Relaxed crystal structures

Rh (Fm-3m), relaxed in PBE:
{"group": "Fm-3m", "cell": {"a": 3.83}, "sites": [["Rh", "4a", 0, 0, 0]]}

LaRh (Cmcm), relaxed in PBE:
{"group": "Cmcm", "cell": {"a": 3.996, "b": 11.416, "c": 4.194}, "sites": [["La", "4c", 0, 0.1388, 0.25], ["Rh", "4c", 0, 0.4116, 0.25]]}

BaRh2 (Fd-3m), relaxed in PBE:
{"group": "Fd-3m", "origin": 2, "cell": {"a": 7.911}, "sites": [["Ba", "8b", 0.375, 0.375, 0.375], ["Rh", "16c", 0, 0, 0]]}

ThRh (Cmcm), relaxed in PBE:
{"group": "Cmcm", "cell": {"a": 3.91, "b": 11.499, "c": 4.159}, "sites": [["Th", "4c", 0, 0.136, 0.25], ["Rh", "4c", 0, 0.4013, 0.25]]}

YRh (Cmcm), relaxed in PBE:
{"group": "Cmcm", "cell": {"a": 3.811, "b": 10.606, "c": 4.228}, "sites": [["Y", "4c", 0, 0.1423, 0.25], ["Rh", "4c", 0, 0.4159, 0.25]]}

Ba2La2Rh7 (P-3m1), relaxed in PBE:
{"group": "P-3m1", "cell": {"a": 5.418, "c": 9.757}, "sites": [["Rh", "1a", 0, 0, 0], ["Rh", "6i", 0.8307, 0.1693, 0.2211], ["La", "2d", "1/3", "2/3", 0.0664], ["Ba", "2d", "1/3", "2/3", 0.4148]]}

Ba2Y2Rh7 (P-3m1), relaxed in PBE:
{"group": "P-3m1", "cell": {"a": 5.34, "c": 9.831}, "sites": [["Rh", "1a", 0, 0, 0], ["Rh", "6i", 0.8305, 0.1695, 0.2131], ["Y", "2d", "1/3", "2/3", 0.062], ["Ba", "2d", "1/3", "2/3", 0.4106]]}

Ba2Y4Rh11 (P-3m1), relaxed in PBE:
{"group": "P-3m1", "cell": {"a": 5.344, "c": 13.953}, "sites": [["Rh", "3e", 0.5, 0, 0], ["Rh", "2d", "1/3", "2/3", 0.1553], ["Rh", "6i", 0.1644, 0.8356, 0.3062], ["Y", "2c", 0, 0, 0.1163], ["Y", "2d", "2/3", "1/3", 0.1995], ["Ba", "2d", "2/3", "1/3", 0.4462]]}

Ba2La4Rh11 (P-3m1), relaxed in PBE:
{"group": "P-3m1", "cell": {"a": 5.441, "c": 13.885}, "sites": [["Rh", "3e", 0.5, 0, 0], ["Rh", "2d", "1/3", "2/3", 0.16], ["Rh", "6i", 0.1644, 0.8356, 0.3147], ["La", "2c", 0, 0, 0.1181], ["La", "2d", "2/3", "1/3", 0.2042], ["Ba", "2d", "2/3", "1/3", 0.4516]]}

SrRh2 (Fd-3m), relaxed in PBE:
{"group": "Fd-3m", "origin": 2, "cell": {"a": 7.753}, "sites": [["Sr", "8b", 0.375, 0.375, 0.375], ["Rh", "16c", 0, 0, 0]]}

Ba3La3Rh11 (P3m1), relaxed in PBE:
{"group": "P3m1", "cell": {"a": 5.452, "c": 13.981}, "sites": [["Rh", "3d", 0.499, 0.501, 0], ["Rh", "1b", "1/3", "2/3", 0.1661], ["Rh", "1c", "2/3", "1/3", 0.843], ["Rh", "3d", 0.1648, 0.8352, 0.3235], ["Rh", "3d", 0.836, 0.164, 0.6903], ["Ba", "1a", 0, 0, 0.1233], ["La", "1a", 0, 0, 0.8894], ["La", "1c", "2/3", "1/3", 0.2056], ["La", "1b", "1/3", "2/3", 0.8], ["Ba", "1c", "2/3", "1/3", 0.4557], ["Ba", "1b", "1/3", "2/3", 0.5527]]}

Ba2La2Ac2Rh11 (P-3m1), relaxed in PBE:
{"group": "P-3m1", "cell": {"a": 5.483, "c": 13.931}, "sites": [["Rh", "3e", 0.5, 0, 0], ["Rh", "2d", "1/3", "2/3", 0.1604], ["Rh", "6i", 0.1642, 0.8358, 0.3164], ["La", "2c", 0, 0, 0.1173], ["Ac", "2d", "2/3", "1/3", 0.2048], ["Ba", "2d", "2/3", "1/3", 0.4545]]}
